Relaxed structures: R-3m KYS2(0001) on Fm-3m CeO2(111)

2 cells of KYS2(0001) on 2 of CeO2(111), with [11-20] along [10-1]; the film is strained by −4.8% and −4.8% in the plane and +3.3% along its normal. The learned potential PET-MAD placed the film on the substrate, for up to three pairs of terminations. DFT then relaxed up to 6 Å on each side of the interface, with the rest of the substrate held and the rest of the film rigid, and the same atoms of each slab alone.

The interface (12 Ce, 6 K, 24 O, 12 S and 6 Y atoms), relaxed in r2SCAN+rVV10:
60
Lattice="3.8341 0 0 0 6.6408 0 0 0 56" pbc="T T F"
O 0.004 0.002 7.209
O 1.921 3.322 7.209
Ce 1.919 1.106 7.964
Ce 0.002 4.427 7.964
O 0.002 2.215 8.763
O 1.919 5.535 8.763
O 1.918 1.107 10.284
O 0.001 4.428 10.284
Ce 3.832 2.216 11.08
Ce 1.915 5.536 11.08
O 0 0 11.854
O 1.917 3.32 11.854
O 0 2.214 13.417
O 1.917 5.534 13.417
Ce 0 0 14.199
Ce 1.917 3.32 14.199
O 1.917 1.107 14.982
O 0 4.427 14.982
O 0 0 16.547
O 1.917 3.32 16.547
Ce 1.917 1.107 17.33
Ce 0 4.427 17.33
O 0 2.214 18.112
O 1.917 5.534 18.112
O 1.917 1.1 19.686
O 0 4.431 19.698
Ce 0 2.216 20.462
Ce 1.917 5.528 20.461
O 3.833 0.018 21.283
O 1.917 3.296 21.277
O 3.834 2.262 22.847
O 1.916 5.483 22.789
Ce 3.833 0 23.557
Ce 1.917 3.311 23.594
O 1.917 1.04 24.369
O 3.832 4.513 24.502
K 1.91 5.477 26.719
S 1.909 3.248 28.776
S 3.826 6.579 28.777
Y 1.909 1.051 30.308
Y 3.826 4.346 30.315
S 3.826 2.139 31.906
S 1.909 5.471 31.9
K 1.909 3.249 34.09
K 3.826 6.569 34.09
S 1.909 1.036 36.286
S 3.826 4.357 36.286
Y 3.826 2.142 37.848
Y 1.909 5.462 37.848
S 1.909 3.248 39.41
S 3.826 6.568 39.41
K 1.909 1.035 41.603
K 3.826 4.356 41.603
S 3.825 2.15 43.767
S 1.909 5.455 43.775
Y 1.908 3.238 45.342
Y 3.825 6.586 45.333
S 1.91 1.049 46.888
S 3.826 4.34 46.903
K 1.912 5.481 48.798

The strained slab of R-3m KYS2(0001) alone (6 K, 12 S and 6 Y atoms), relaxed in r2SCAN+rVV10:
24
Lattice="3.8341 0 0 0 6.6408 0 0 0 35.84" pbc="T T F"
K 1.908 5.444 6.988
S 3.824 6.579 8.85
S 1.906 3.227 8.852
Y 1.907 1.046 10.414
Y 3.824 4.332 10.415
S 3.824 2.13 11.979
S 1.907 5.462 11.969
K 1.907 3.243 14.161
K 3.824 6.563 14.161
S 1.906 1.03 16.358
S 3.823 4.351 16.358
Y 3.824 2.136 17.919
Y 1.907 5.456 17.919
S 1.907 3.242 19.481
S 3.824 6.562 19.481
K 1.907 1.029 21.674
K 3.824 4.35 21.674
S 3.823 2.144 23.838
S 1.906 5.449 23.846
Y 1.905 3.232 25.413
Y 3.822 6.58 25.404
S 1.908 1.043 26.959
S 3.823 4.334 26.974
K 1.909 5.475 28.869
